Relaxed structures from a DFT study of Ru on Si's site in Si (Fd-3m)

They can include metastable forms and reference structures, such as a clean host or a free molecule. Learned potentials proposed many of the starting structures, and made any amorphous part.

A periodic cell (RuSi255), relaxed in HSE06:
256
Lattice="-10.8781 10.8781 10.8781 10.8781 -10.8781 10.8781 10.8781 10.8781 -10.8781" pbc="T T T"
Si 9.518 9.519 -9.518
Si 10.877 8.158 -8.159
Si 8.158 10.878 -8.158
Si 9.516 6.797 -6.799
Si 6.798 9.518 -6.799
Si 10.877 5.438 -5.439
Si 8.157 8.158 -5.439
Si 5.44 10.878 -5.438
Si 9.516 4.078 -4.08
Si 14.957 4.081 -4.077
Si 6.797 6.797 -4.08
Si 12.236 6.798 -4.079
Si 4.079 9.518 -4.079
Si 9.517 9.517 -4.08
Si 6.801 12.238 -4.077
Si 4.08 14.957 -4.078
Si 10.877 2.719 -2.721
Si 16.316 2.721 -2.718
Si 8.158 5.439 -2.72
Si 13.596 5.442 -2.717
Si 5.438 8.158 -2.721
Si 10.877 8.158 -2.72
Si 2.719 10.878 -2.719
Si 8.161 10.877 -2.717
Si 5.44 13.597 -2.718
Si 2.721 16.321 -2.723
Si 4.078 1.359 -1.36
Si 9.516 1.36 -1.362
Si 14.957 1.36 -1.359
Si 1.358 4.08 -1.359
Si 6.797 4.078 -1.361
Si 12.237 4.079 -1.36
Si 4.079 6.797 -1.362
Si 9.518 6.799 -1.36
Si 1.359 9.519 -1.359
Si 6.798 9.517 -1.36
Si 12.236 9.517 -1.361
Si 4.079 12.238 -1.359
Si 0 0 0
Si 5.439 0 0
Si 10.877 0 -0.001
Si 16.318 0 -0.001
Si 2.719 2.72 0
Si 8.157 2.719 -0.001
Si 13.597 2.72 0
Si -0.001 5.44 0.001
Si 5.438 5.438 -0.001
Si 10.877 5.438 -0.001
Si 2.719 8.158 -0.001
Si 8.157 8.158 -0.001
Si 13.588 8.166 0.007
Si -0.001 10.879 0
Si 5.439 10.878 0
Si 2.719 13.599 -0.001
Si 0 16.318 -0.001
Si 4.079 -1.36 1.36
Si 9.518 -1.36 1.36
Si 14.958 -1.36 1.359
Si 1.359 1.36 1.36
Si 6.798 1.36 1.36
Si 12.237 1.36 1.36
Si 17.676 1.36 1.36
Si 4.079 4.079 1.36
Si 9.517 4.079 1.359
Si 14.956 4.08 1.361
Si 1.359 6.799 1.36
Si 6.798 6.798 1.359
Si 12.236 6.797 1.359
Si -1.361 9.519 1.361
Si 4.079 9.518 1.359
Si 9.516 9.517 1.359
Si 1.359 12.239 1.359
Si 6.799 12.237 1.361
Si -1.36 14.958 1.359
Si 4.079 14.957 1.36
Si 1.36 17.677 1.36
Si 5.44 -2.721 2.72
Si 10.878 -2.72 2.72
Si 16.317 -2.72 2.719
Si 2.719 0 2.72
Si 8.158 0 2.72
Si 13.597 0 2.72
Si -0.002 2.721 2.72
Si 5.44 2.721 2.72
Si 10.878 2.72 2.72
Si 16.317 2.72 2.72
Si -2.723 5.442 2.721
Si 2.719 5.439 2.72
Si 8.161 5.442 2.718
Si 13.597 5.44 2.72
Si -0.001 8.159 2.72
Si 5.439 8.159 2.72
Si 10.885 8.166 2.711
Si -2.721 10.878 2.72
Si 2.719 10.878 2.72
Si 8.16 10.878 2.72
Si -0.001 13.598 2.72
Si 5.439 13.598 2.72
Si 2.719 16.317 2.72
Si 4.079 -4.079 4.08
Si 9.517 -4.079 4.081
Si 14.956 -4.079 4.079
Si 1.359 -1.36 4.08
Si 6.798 -1.359 4.08
Si 12.237 -1.36 4.08
Si -1.36 1.36 4.08
Si 4.079 1.361 4.08
Si 9.518 1.36 4.079
Si 14.958 1.36 4.08
Si -4.079 4.079 4.08
Si 1.36 4.079 4.08
Si 6.801 4.082 4.079
Si 12.238 4.08 4.079
Si -1.36 6.798 4.081
Si 4.079 6.799 4.079
Si 9.523 6.804 4.079
Si -4.078 9.518 4.081
Si 1.359 9.518 4.08
Si 6.799 9.519 4.079
Si -1.36 12.237 4.079
Si 4.079 12.239 4.08
Si 1.359 14.957 4.079
Si 5.438 -5.438 5.44
Si 10.877 -5.438 5.44
Si 2.719 -2.72 5.44
Si 8.157 -2.719 5.44
Si 13.597 -2.72 5.44
Si -0.001 0 5.44
Si 5.439 0 5.44
Si 10.877 0 5.44
Si -2.719 2.719 5.44
Si 2.719 2.72 5.44
Si 8.159 2.721 5.439
Si 13.597 2.72 5.439
Si -5.439 5.438 5.44
Si 0 5.438 5.44
Si 5.44 5.44 5.439
Si 10.88 5.442 5.438
Si -2.719 8.158 5.44
Si 2.719 8.158 5.44
Si 8.16 8.16 5.438
Si -0.001 10.878 5.44
Si 5.439 10.879 5.439
Si -2.722 13.596 5.438
Si 2.719 13.599 5.44
Si 9.518 -6.799 6.799
Si 6.797 -4.078 6.801
Si 12.236 -4.079 6.8
Si 4.078 -1.359 6.799
Si 9.516 -1.36 6.801
Si 1.36 1.359 6.8
Si 6.799 1.361 6.799
Si 12.238 1.36 6.799
Si -1.359 4.078 6.801
Si 4.08 4.08 6.799
Si 9.519 4.081 6.798
Si -4.079 6.799 6.799
Si 1.36 6.797 6.801
Si 6.8 6.8 6.798
Si 12.238 6.804 6.794
Si -6.798 9.517 6.801
Si -1.36 9.517 6.8
Si 4.079 9.519 6.799
Si 9.523 9.519 6.794
Si -4.084 12.237 6.794
Si 1.359 12.238 6.799
Si 6.798 12.239 6.8
Si 10.877 -8.158 8.16
Si 8.158 -5.439 8.159
Si 13.595 -5.442 8.156
Si 5.436 -2.718 8.161
Si 10.877 -2.719 8.16
Si 2.719 0 8.16
Si 8.155 0.002 8.162
Si 0.001 2.718 8.161
Si 5.439 2.72 8.158
Si 10.878 2.721 8.158
Si -2.719 5.439 8.159
Si 2.721 5.436 8.162
Si 8.159 5.439 8.159
Si -5.439 8.158 8.16
Si 0 8.158 8.16
Si 5.44 8.159 8.158
Si 10.88 8.16 8.157
Si -8.159 10.878 8.157
Si -2.723 10.876 8.156
Si 2.719 10.878 8.159
Si 8.161 10.88 8.156
Si -5.441 13.596 8.157
Si 9.517 -9.517 9.519
Si 6.797 -6.797 9.52
Si 4.078 -4.075 9.523
Si 9.516 -4.078 9.52
Si 6.794 -1.359 9.523
Si -1.356 1.359 9.523
Si 4.08 1.361 9.517
Si 9.518 1.361 9.518
Si -4.078 4.078 9.52
Si 1.36 4.074 9.523
Si 6.798 4.079 9.519
Si 12.238 4.082 9.516
Si -6.798 6.798 9.519
Si -1.359 6.797 9.52
Si 4.08 6.799 9.518
Si 9.519 6.8 9.517
Si -9.518 9.519 9.518
Si -4.079 9.517 9.519
Si 1.36 9.518 9.519
Si 6.801 9.518 9.516
Si 8.157 -8.158 10.879
Si 5.437 -5.436 10.88
Si 8.156 -2.718 10.88
Si 0.007 -0.008 10.886
Si 5.432 0.009 10.886
Si -2.718 2.718 10.88
Si 2.727 2.713 10.886
Si 8.159 2.72 10.878
Si -5.438 5.438 10.879
Si 0.002 5.437 10.88
Si 5.439 5.44 10.878
Si -8.159 8.159 10.878
Si -2.719 8.158 10.879
Si 2.719 8.158 10.878
Si 8.159 8.159 10.877
Si 9.516 -6.797 12.238
Si 6.793 -4.074 12.239
Si 6.8 1.361 12.237
Si -1.355 4.074 12.239
Si 4.08 4.081 12.237
Si -4.078 6.797 12.238
Si 1.36 6.798 12.239
Si 6.799 6.799 12.237
Si 4.053 -1.335 12.264
Si 1.385 1.334 12.265
Si 5.432 -2.712 13.607
Ru 2.72 0 13.597
Si 0.007 2.712 13.607
Si 5.431 2.712 13.589
Si -2.717 5.436 13.599
Si 2.719 5.438 13.598
Si 8.155 5.436 13.596
Si 1.386 -1.333 14.931
Si 4.052 1.334 14.932
Si 4.08 -4.081 14.959
Si -1.362 1.361 14.959
Si -4.08 4.08 14.959
Si 1.358 4.081 14.959
Si 6.793 4.074 14.957
Si 2.727 -2.712 16.31
Si 0.007 0.008 16.31
Si 5.431 -0.008 16.31
Si -2.721 2.72 16.318
Si 2.71 2.713 16.31
Si 5.437 5.437 16.316
Si 1.358 1.361 17.679
Si 4.078 4.074 17.673

A periodic cell (RuSi255), relaxed in DD-r2SCAN (8.5% exact exchange):
256
Lattice="-10.8755 10.8755 10.8755 10.8755 -10.8755 10.8755 10.8755 10.8755 -10.8755" pbc="T T T"
Si 9.516 9.516 -9.516
Si 10.874 8.156 -8.157
Si 8.156 10.876 -8.156
Si 9.514 6.795 -6.797
Si 6.796 9.516 -6.797
Si 10.874 5.437 -5.438
Si 8.155 8.156 -5.438
Si 5.438 10.875 -5.436
Si 9.514 4.077 -4.079
Si 14.953 4.08 -4.076
Si 6.796 6.795 -4.079
Si 12.233 6.797 -4.079
Si 4.077 9.516 -4.078
Si 9.515 9.515 -4.079
Si 6.799 12.235 -4.076
Si 4.079 14.953 -4.077
Si 10.874 2.718 -2.72
Si 16.312 2.72 -2.717
Si 8.156 5.437 -2.719
Si 13.592 5.44 -2.716
Si 5.437 8.156 -2.72
Si 10.874 8.156 -2.72
Si 2.718 10.876 -2.719
Si 8.159 10.874 -2.716
Si 5.438 13.594 -2.717
Si 2.72 16.316 -2.721
Si 4.077 1.359 -1.36
Si 9.514 1.359 -1.361
Si 14.953 1.36 -1.359
Si 1.358 4.079 -1.359
Si 6.796 4.077 -1.361
Si 12.233 4.078 -1.36
Si 4.078 6.795 -1.361
Si 9.516 6.797 -1.359
Si 1.359 9.516 -1.359
Si 6.796 9.515 -1.36
Si 12.233 9.515 -1.361
Si 4.078 12.235 -1.359
Si -0.001 0 0
Si 5.437 0 0
Si 10.874 0 -0.001
Si 16.314 0 -0.001
Si 2.718 2.719 0
Si 8.155 2.718 -0.001
Si 13.594 2.719 0
Si -0.002 5.439 0.001
Si 5.437 5.437 -0.001
Si 10.874 5.437 0
Si 2.718 8.156 -0.001
Si 8.155 8.156 0
Si -0.001 10.876 0
Si 5.438 10.875 0
Si 2.719 13.595 -0.001
Si 0 16.314 -0.001
Si 4.078 -1.36 1.359
Si 9.516 -1.36 1.36
Si 14.954 -1.36 1.359
Si 1.358 1.36 1.359
Si 6.796 1.359 1.359
Si 12.234 1.36 1.359
Si 17.672 1.36 1.36
Si 4.077 4.078 1.359
Si 9.515 4.078 1.359
Si 14.953 4.079 1.36
Si 1.359 6.797 1.36
Si 6.796 6.797 1.359
Si 12.233 6.795 1.359
Si -1.361 9.517 1.36
Si 4.078 9.515 1.359
Si 9.514 9.515 1.359
Si 1.358 12.236 1.359
Si 6.797 12.234 1.36
Si -1.36 14.954 1.359
Si 4.078 14.954 1.36
Si 1.359 17.673 1.359
Si 5.438 -2.72 2.72
Si 10.875 -2.719 2.719
Si 16.313 -2.719 2.719
Si 2.718 0 2.719
Si 8.156 0 2.719
Si 13.594 0 2.719
Si -0.002 2.72 2.72
Si 5.438 2.72 2.719
Si 10.875 2.719 2.719
Si 16.313 2.719 2.719
Si -2.722 5.44 2.721
Si 2.718 5.438 2.719
Si 8.159 5.44 2.717
Si 13.594 5.439 2.719
Si -0.001 8.157 2.719
Si 5.438 8.157 2.719
Si 10.882 8.164 2.711
Si -2.721 10.876 2.719
Si 2.718 10.876 2.719
Si 8.157 10.876 2.719
Si -0.001 13.595 2.719
Si 5.438 13.595 2.719
Si 2.718 16.313 2.719
Si 4.077 -4.078 4.079
Si 9.515 -4.078 4.08
Si 14.953 -4.079 4.078
Si 1.358 -1.36 4.079
Si 6.796 -1.359 4.079
Si 12.234 -1.36 4.079
Si -1.36 1.359 4.079
Si 4.078 1.36 4.079
Si 9.516 1.36 4.078
Si 14.954 1.36 4.079
Si -4.078 4.078 4.08
Si 1.359 4.078 4.079
Si 6.799 4.08 4.078
Si 12.235 4.079 4.078
Si -1.36 6.797 4.08
Si 4.078 6.797 4.078
Si 9.52 6.802 4.078
Si -4.077 9.515 4.08
Si 1.358 9.515 4.079
Si 6.797 9.517 4.078
Si -1.361 12.234 4.078
Si 4.078 12.236 4.079
Si 1.359 14.954 4.078
Si 5.437 -5.437 5.439
Si 10.874 -5.437 5.439
Si 2.718 -2.719 5.438
Si 8.155 -2.718 5.439
Si 13.594 -2.719 5.438
Si -0.001 0 5.438
Si 5.437 0 5.438
Si 10.874 0 5.439
Si -2.718 2.718 5.439
Si 2.719 2.719 5.438
Si 8.157 2.72 5.438
Si 13.594 2.719 5.438
Si -5.438 5.437 5.439
Si 0 5.437 5.439
Si 5.438 5.439 5.438
Si 10.877 5.44 5.436
Si -2.718 8.156 5.439
Si 2.719 8.156 5.439
Si 8.159 8.158 5.436
Si -0.001 10.875 5.438
Si 5.438 10.876 5.438
Si -2.722 13.593 5.436
Si 2.718 13.595 5.439
Si 9.516 -6.797 6.797
Si 6.796 -4.077 6.799
Si 12.233 -4.078 6.798
Si 4.077 -1.359 6.798
Si 9.514 -1.359 6.799
Si 1.36 1.359 6.798
Si 6.797 1.36 6.797
Si 12.235 1.36 6.797
Si -1.359 4.077 6.799
Si 4.079 4.079 6.797
Si 9.517 4.08 6.796
Si -4.079 6.797 6.797
Si 1.359 6.795 6.799
Si 6.799 6.798 6.796
Si 12.235 6.802 6.793
Si -6.797 9.515 6.799
Si -1.36 9.515 6.798
Si 4.078 9.516 6.797
Si 9.52 9.517 6.793
Si -4.083 12.234 6.793
Si 1.359 12.235 6.797
Si 6.796 12.236 6.798
Si 10.874 -8.156 8.158
Si 8.156 -5.437 8.157
Si 13.592 -5.44 8.154
Si 5.435 -2.717 8.159
Si 10.874 -2.718 8.158
Si 2.718 0 8.158
Si 8.153 0.002 8.159
Si 0.001 2.717 8.159
Si 5.438 2.719 8.156
Si 10.875 2.72 8.156
Si -2.719 5.437 8.157
Si 2.72 5.435 8.16
Si 8.156 5.438 8.157
Si -5.438 8.156 8.158
Si 0 8.156 8.158
Si 5.438 8.157 8.156
Si 10.877 8.158 8.154
Si -8.157 10.876 8.156
Si -2.722 10.874 8.154
Si 2.718 10.876 8.157
Si 8.159 10.877 8.154
Si -5.44 13.593 8.155
Si 9.515 -9.515 9.517
Si 6.796 -6.795 9.517
Si 4.077 -4.074 9.521
Si 9.514 -4.077 9.517
Si 6.792 -1.359 9.521
Si -1.356 1.359 9.521
Si 4.079 1.361 9.515
Si 9.516 1.36 9.516
Si -4.077 4.077 9.517
Si 1.36 4.074 9.521
Si 6.797 4.078 9.516
Si 12.234 4.08 9.514
Si -6.797 6.797 9.517
Si -1.359 6.795 9.517
Si 4.079 6.798 9.516
Si 9.517 6.798 9.514
Si -9.516 9.517 9.516
Si -4.078 9.515 9.517
Si 1.359 9.516 9.517
Si 6.799 9.516 9.514
Si 8.155 -8.156 10.876
Si 5.435 -5.435 10.878
Si 2.71 -2.712 10.883
Si 8.154 -2.717 10.878
Si 0.006 -0.008 10.883
Si 5.43 0.008 10.883
Si -2.717 2.717 10.878
Si 2.726 2.712 10.883
Si 8.157 2.719 10.875
Si -5.437 5.437 10.876
Si 0.001 5.435 10.878
Si 5.438 5.439 10.875
Si -8.157 8.157 10.875
Si -2.718 8.156 10.876
Si 2.719 8.156 10.876
Si 8.157 8.157 10.875
Si 9.514 -6.795 12.235
Si 6.792 -4.074 12.236
Si 6.798 1.361 12.234
Si -1.356 4.074 12.236
Si 4.079 4.08 12.234
Si -4.077 6.795 12.235
Si 1.36 6.797 12.236
Si 6.797 6.798 12.234
Si 4.052 -1.334 12.261
Si 1.385 1.333 12.261
Si 5.43 -2.712 13.603
Ru 2.718 0 13.595
Si 0.006 2.712 13.603
Si 5.43 2.712 13.587
Si -2.717 5.435 13.596
Si 2.718 5.437 13.595
Si 8.153 5.435 13.593
Si 1.385 -1.333 14.928
Si 4.052 1.333 14.928
Si 4.079 -4.08 14.955
Si -1.362 1.361 14.955
Si -4.079 4.079 14.955
Si 1.358 4.08 14.955
Si 6.792 4.074 14.953
Si 2.726 -2.712 16.307
Si 0.006 0.008 16.307
Si 5.43 -0.008 16.307
Si -2.721 2.719 16.314
Si 2.71 2.712 16.307
Si 5.435 5.435 16.312
Si 1.358 1.361 17.675
Si 4.077 4.074 17.669

A periodic cell (RuSi255), relaxed in r2SCAN:
256
Lattice="-10.8885 10.8885 10.8885 10.8885 -10.8885 10.8885 10.8885 10.8885 -10.8885" pbc="T T T"
Si 9.527 9.528 -9.527
Si 10.887 8.165 -8.167
Si 8.166 10.888 -8.166
Si 9.525 6.804 -6.805
Si 6.804 9.527 -6.805
Si 10.887 5.443 -5.444
Si 8.165 8.165 -5.444
Si 5.445 10.888 -5.443
Si 9.525 4.082 -4.084
Si 14.971 4.085 -4.081
Si 6.804 6.803 -4.084
Si 12.248 6.805 -4.083
Si 4.082 9.527 -4.083
Si 9.526 9.526 -4.083
Si 6.806 12.25 -4.081
Si 4.084 14.971 -4.082
Si 10.887 2.722 -2.723
Si 16.332 2.723 -2.721
Si 8.165 5.444 -2.722
Si 13.608 5.447 -2.72
Si 5.443 8.165 -2.723
Si 10.888 8.166 -2.723
Si 2.722 10.888 -2.722
Si 8.168 10.887 -2.72
Si 5.445 13.61 -2.721
Si 2.723 16.335 -2.724
Si 4.082 1.36 -1.361
Si 9.525 1.361 -1.363
Si 14.971 1.361 -1.361
Si 1.359 4.084 -1.36
Si 6.804 4.082 -1.363
Si 12.248 4.083 -1.361
Si 4.083 6.804 -1.363
Si 9.527 6.805 -1.361
Si 1.36 9.528 -1.361
Si 6.804 9.526 -1.361
Si 12.248 9.526 -1.362
Si 4.083 12.249 -1.361
Si 1.36 14.973 -1.363
Si -0.001 0 0
Si 5.444 0 0
Si 10.887 0 -0.001
Si 16.333 0 -0.001
Si 2.721 2.722 0
Si 8.165 2.722 -0.001
Si 13.61 2.723 0
Si -0.001 5.445 0.001
Si 5.443 5.443 -0.001
Si 10.888 5.443 0
Si 2.721 8.165 -0.001
Si 8.165 8.166 0
Si -0.001 10.889 0
Si 5.444 10.888 0
Si 2.722 13.612 -0.001
Si 0 16.334 -0.001
Si 4.083 -1.362 1.361
Si 9.527 -1.361 1.362
Si 14.972 -1.362 1.361
Si 1.36 1.362 1.361
Si 6.804 1.361 1.361
Si 12.248 1.362 1.361
Si 17.693 1.361 1.362
Si -1.363 4.085 1.361
Si 4.082 4.083 1.361
Si 9.526 4.083 1.36
Si 14.97 4.084 1.362
Si 1.36 6.806 1.362
Si 6.804 6.805 1.36
Si 12.248 6.804 1.36
Si -1.362 9.528 1.362
Si 4.083 9.527 1.361
Si 9.525 9.526 1.36
Si 6.805 12.249 1.362
Si 1.36 12.25 1.361
Si -1.361 14.972 1.36
Si 4.083 14.971 1.362
Si 1.361 17.694 1.361
Si 5.445 -2.723 2.723
Si 10.888 -2.723 2.723
Si 16.332 -2.723 2.722
Si 2.722 0 2.722
Si 8.166 0 2.722
Si 13.61 0 2.722
Si -0.002 2.723 2.723
Si 5.445 2.723 2.722
Si 10.888 2.723 2.722
Si 16.332 2.723 2.723
Si -2.725 5.447 2.724
Si 2.722 5.444 2.722
Si 8.168 5.447 2.721
Si 13.61 5.446 2.722
Si -0.001 8.166 2.723
Si 5.444 8.166 2.722
Si 10.895 8.173 2.715
Si -2.724 10.888 2.722
Si 2.722 10.888 2.722
Si 8.167 10.888 2.722
Si -0.001 13.611 2.722
Si 5.444 13.611 2.723
Si 2.722 16.333 2.722
Si 4.082 -4.083 4.084
Si 9.526 -4.083 4.084
Si 14.97 -4.084 4.083
Si 1.36 -1.362 4.084
Si 6.804 -1.361 4.084
Si 12.248 -1.362 4.084
Si -1.361 1.361 4.084
Si 4.083 1.362 4.084
Si 9.527 1.361 4.083
Si 14.972 1.362 4.084
Si -4.083 4.083 4.084
Si 1.361 4.083 4.084
Si 6.806 4.085 4.083
Si 12.25 4.084 4.083
Si -1.361 6.805 4.084
Si 4.083 6.806 4.083
Si 9.531 6.809 4.083
Si -4.082 9.526 4.084
Si 1.36 9.527 4.084
Si 6.805 9.528 4.083
Si -1.362 12.249 4.083
Si 4.083 12.25 4.084
Si 1.36 14.971 4.083
Si 5.443 -5.443 5.445
Si 10.888 -5.443 5.445
Si 2.721 -2.722 5.445
Si 8.165 -2.722 5.445
Si 13.61 -2.723 5.445
Si -0.001 0 5.445
Si 5.444 0 5.445
Si 10.887 0 5.445
Si -2.722 2.722 5.445
Si 2.722 2.722 5.445
Si 8.167 2.723 5.444
Si 13.61 2.723 5.445
Si -5.444 5.443 5.445
Si 0 5.443 5.445
Si 5.445 5.445 5.444
Si 10.89 5.447 5.443
Si -2.722 8.166 5.445
Si 2.722 8.165 5.445
Si 8.168 8.168 5.443
Si -0.001 10.888 5.445
Si 5.444 10.889 5.445
Si -2.725 13.609 5.443
Si 2.721 13.611 5.445
Si 9.527 -6.805 6.805
Si 6.804 -4.082 6.807
Si 12.248 -4.083 6.806
Si 4.082 -1.36 6.806
Si 9.525 -1.361 6.807
Si 1.361 1.36 6.806
Si 6.805 1.362 6.805
Si 12.249 1.361 6.805
Si -1.361 4.082 6.807
Si 4.084 4.084 6.805
Si 9.528 4.085 6.805
Si -4.084 6.805 6.805
Si 1.36 6.804 6.807
Si 6.807 6.806 6.805
Si 12.25 6.809 6.801
Si -6.805 9.526 6.807
Si -1.361 9.526 6.806
Si 4.083 9.528 6.805
Si 9.531 9.528 6.801
Si -4.088 12.249 6.802
Si 1.36 12.249 6.805
Si 6.804 12.251 6.806
Si 10.888 -8.166 8.168
Si 8.165 -5.444 8.167
Si 13.608 -5.447 8.164
Si 5.442 -2.72 8.169
Si 10.887 -2.722 8.168
Si 2.722 0 8.168
Si 8.163 0.002 8.169
Si 0.001 2.72 8.169
Si 5.444 2.722 8.166
Si 10.888 2.723 8.165
Si -2.722 5.444 8.167
Si 2.723 5.442 8.169
Si 8.166 5.445 8.166
Si -5.444 8.166 8.168
Si 0 8.165 8.168
Si 5.445 8.167 8.165
Si 10.89 8.168 8.164
Si -8.167 10.888 8.165
Si -2.725 10.887 8.164
Si 2.722 10.888 8.167
Si 8.168 10.89 8.164
Si -5.447 13.609 8.164
Si 9.526 -9.526 9.528
Si 6.804 -6.803 9.529
Si 4.082 -4.079 9.532
Si 9.525 -4.082 9.529
Si 6.801 -1.36 9.532
Si -1.358 1.36 9.532
Si 4.084 1.362 9.526
Si 9.527 1.362 9.527
Si -4.082 4.082 9.529
Si 1.361 4.079 9.532
Si 6.805 4.083 9.528
Si -6.805 6.805 9.528
Si -1.361 6.803 9.529
Si 4.084 6.806 9.527
Si 9.528 6.806 9.526
Si -9.527 9.528 9.527
Si -4.083 9.526 9.528
Si 1.361 9.527 9.528
Si 6.806 9.527 9.526
Si 8.165 -8.166 10.889
Si 5.442 -5.442 10.891
Si 2.714 -2.715 10.896
Si 8.163 -2.72 10.89
Si 0.006 -0.008 10.896
Si 5.437 0.008 10.896
Si -2.72 2.72 10.89
Si 2.729 2.715 10.896
Si 8.167 2.722 10.888
Si -5.444 5.443 10.889
Si 0.001 5.442 10.891
Si 5.444 5.445 10.888
Si -8.167 8.166 10.888
Si -2.722 8.165 10.889
Si 2.722 8.166 10.889
Si 8.167 8.167 10.888
Si 6.806 1.362 12.249
Si 4.084 4.085 12.249
Si -4.082 6.804 12.25
Si 6.805 6.806 12.249
Si 6.801 -4.079 12.25
Si 4.057 -1.335 12.276
Si 1.386 1.335 12.276
Si -1.358 4.079 12.25
Si 1.361 6.805 12.251
Si 5.437 -2.715 13.619
Ru 2.722 0 13.611
Si 0.006 2.715 13.619
Si 5.437 2.715 13.603
Si -2.72 5.442 13.613
Si 2.722 5.443 13.611
Si 8.163 5.442 13.609
Si 1.386 -1.335 14.946
Si 4.057 1.335 14.946
Si 4.084 -4.085 14.973
Si -1.363 1.362 14.973
Si -4.084 4.084 14.973
Si 1.359 4.085 14.973
Si 6.801 4.079 14.971
Si 2.729 -2.715 16.326
Si 0.006 0.008 16.326
Si 5.437 -0.008 16.326
Si -2.724 2.722 16.333
Si 2.714 2.715 16.326
Si 5.442 5.442 16.331
Si 1.359 1.362 17.696
Si 4.082 4.079 17.69
